Relaxed surfaces of CeRhNiAs2 (P4/nmm)

Miller indices refer to the conventional cell with roughly a = 4.2 Å, c = 9.7 Å. A slab's termination, or an adsorbate's site, needn't be the most stable one. Unless it was free, the lattice is the bulk crystal's, which may come from another functional.

A (101) slab with O added as an adsorbate (16 As, 8 Ce, 8 Ni, 1 O and 8 Rh atoms, net moment 0.1 μB), relaxed in RPBE with the first 22 atoms held:
41
Lattice="8.5938 0 0 0.0026 10.5987 0 0 0 23.3433" pbc="T T F"
Ce 1.075 2.201 6.821
Ce 5.372 2.201 6.821
As 3.224 4.295 7.21
As 7.521 4.295 7.21
As 3.223 0.265 7.598
As 7.52 0.265 7.598
Ni 1.076 5.09 8.016
Ni 5.373 5.09 8.016
Rh 1.077 9.675 8.118
Rh 5.374 9.675 8.118
Ni 3.225 2.378 8.887
Ni 7.521 2.378 8.887
As 1.077 7.288 8.885
As 5.373 7.288 8.885
As 1.076 3.266 9.55
As 5.373 3.266 9.55
Rh 3.225 8.393 9.516
Rh 7.522 8.393 9.516
Ce 1.075 0.136 10.411
Ce 5.372 0.136 10.411
Ce 3.225 5.313 10.432
Ce 7.521 5.313 10.432
As 3.193 2.248 11.342
As 7.552 2.248 11.342
Rh 1.077 7.678 11.311
Rh 5.374 7.595 11.361
Ni 5.372 3.097 11.939
Ni 1.075 3.112 12.004
As 3.234 8.776 11.96
As 7.514 8.776 11.96
As 5.373 5.412 12.73
Ni 3.147 0.383 12.806
Ni 7.596 0.383 12.806
Rh 3.114 6.428 12.797
Rh 7.632 6.428 12.797
As 5.372 1.054 13.391
As 1.076 5.12 13.388
As 1.075 1.238 13.662
Ce 3.548 3.346 14.279
Ce 7.197 3.345 14.279
O 5.372 3.606 15.358

A (101) slab with CO added as an adsorbate (16 As, 1 C, 8 Ce, 8 Ni, 1 O and 8 Rh atoms, net moment 0.1 μB), relaxed in RPBE with the first 22 atoms held:
42
Lattice="8.5938 0 0 0.0026 10.5987 0 0 0 23.3433" pbc="T T F"
Ce 1.075 2.201 6.821
Ce 5.372 2.201 6.821
As 3.224 4.295 7.21
As 7.521 4.295 7.21
As 3.223 0.265 7.598
As 7.52 0.265 7.598
Ni 1.076 5.09 8.016
Ni 5.373 5.09 8.016
Rh 1.077 9.675 8.118
Rh 5.374 9.675 8.118
Ni 3.225 2.378 8.887
Ni 7.521 2.378 8.887
As 1.077 7.288 8.885
As 5.373 7.288 8.885
As 1.076 3.266 9.55
As 5.373 3.266 9.55
Rh 3.225 8.393 9.516
Rh 7.522 8.393 9.516
Ce 1.075 0.136 10.411
Ce 5.372 0.136 10.411
Ce 3.225 5.313 10.432
Ce 7.521 5.313 10.432
As 3.224 2.222 11.289
As 7.521 2.24 11.29
Rh 1.112 7.593 11.369
Rh 5.338 7.593 11.369
As 7.522 8.823 11.942
Ni 1.095 3.14 11.977
Ni 5.354 3.14 11.977
As 3.225 8.839 11.985
Ni 7.521 0.435 12.832
Rh 7.522 6.472 12.81
Ni 3.224 0.455 12.857
As 1.142 5.403 12.916
As 5.308 5.403 12.915
Rh 3.225 6.734 13.322
As 1.066 1.254 13.65
As 5.381 1.254 13.649
Ce 3.224 3.351 14.015
Ce 7.521 3.391 13.969
C 3.225 7.203 15.147
O 3.226 7.411 16.299

A (101) slab with CO added as an adsorbate (16 As, 1 C, 8 Ce, 8 Ni, 1 O and 8 Rh atoms, net moment 1.2 μB), relaxed in RPBE with the first 22 atoms held:
42
Lattice="8.5938 0 0 0.0026 10.5987 0 0 0 23.3433" pbc="T T F"
Ce 1.075 2.201 6.821
Ce 5.372 2.201 6.821
As 3.224 4.295 7.21
As 7.521 4.295 7.21
As 3.223 0.265 7.598
As 7.52 0.265 7.598
Ni 1.076 5.09 8.016
Ni 5.373 5.09 8.016
Rh 1.077 9.675 8.118
Rh 5.374 9.675 8.118
Ni 3.225 2.378 8.887
Ni 7.521 2.378 8.887
As 1.077 7.288 8.885
As 5.373 7.288 8.885
As 1.076 3.266 9.55
As 5.373 3.266 9.55
Rh 3.225 8.393 9.516
Rh 7.522 8.393 9.516
Ce 1.075 0.136 10.411
Ce 5.372 0.136 10.411
Ce 3.225 5.313 10.432
Ce 7.521 5.313 10.432
As 7.522 2.195 11.298
Rh 1.075 7.672 11.329
Rh 5.376 7.674 11.328
As 3.223 2.066 11.392
Ni 1.078 3.092 11.939
Ni 5.371 3.093 11.94
As 3.225 8.765 11.936
As 7.523 8.794 11.946
Rh 3.226 6.39 12.713
Rh 7.52 6.412 12.721
Ni 7.52 0.386 12.856
As 1.077 5.219 13.21
As 5.373 5.217 13.217
Ni 3.224 0.158 13.33
As 1.032 1.244 13.641
As 5.416 1.246 13.644
Ce 3.223 3.31 14.034
Ce 7.523 3.334 14.028
C 3.225 9.849 14.86
O 3.224 9.326 15.898

A (101) slab (16 As, 8 Ce, 8 Ni and 8 Rh atoms), relaxed in RPBE with the first 22 atoms held:
40
Lattice="8.5938 0 0 0.0026 10.5987 0 0 0 23.3433" pbc="T T F"
Ce 1.075 2.201 6.821
Ce 5.372 2.201 6.821
As 3.224 4.295 7.21
As 7.521 4.295 7.21
As 3.223 0.265 7.598
As 7.52 0.265 7.598
Ni 1.076 5.09 8.016
Ni 5.373 5.09 8.016
Rh 1.077 9.675 8.118
Rh 5.374 9.675 8.118
Ni 3.225 2.378 8.887
Ni 7.521 2.378 8.887
As 1.077 7.288 8.885
As 5.373 7.288 8.885
As 1.076 3.266 9.55
As 5.373 3.266 9.55
Rh 3.225 8.393 9.516
Rh 7.522 8.393 9.516
Ce 1.075 0.136 10.411
Ce 5.372 0.136 10.411
Ce 3.225 5.313 10.432
Ce 7.521 5.313 10.432
As 3.223 2.184 11.293
As 7.52 2.184 11.293
Rh 1.076 7.66 11.328
Rh 5.374 7.661 11.328
Ni 1.075 3.074 11.958
Ni 5.372 3.074 11.958
As 3.225 8.767 11.959
As 7.522 8.767 11.96
Rh 3.225 6.379 12.72
Rh 7.521 6.382 12.724
Ni 3.224 0.363 12.835
Ni 7.521 0.363 12.835
As 1.075 5.185 13.24
As 5.374 5.184 13.24
As 1.076 1.158 13.63
As 5.372 1.158 13.63
Ce 3.224 3.258 14.024
Ce 7.521 3.257 14.026
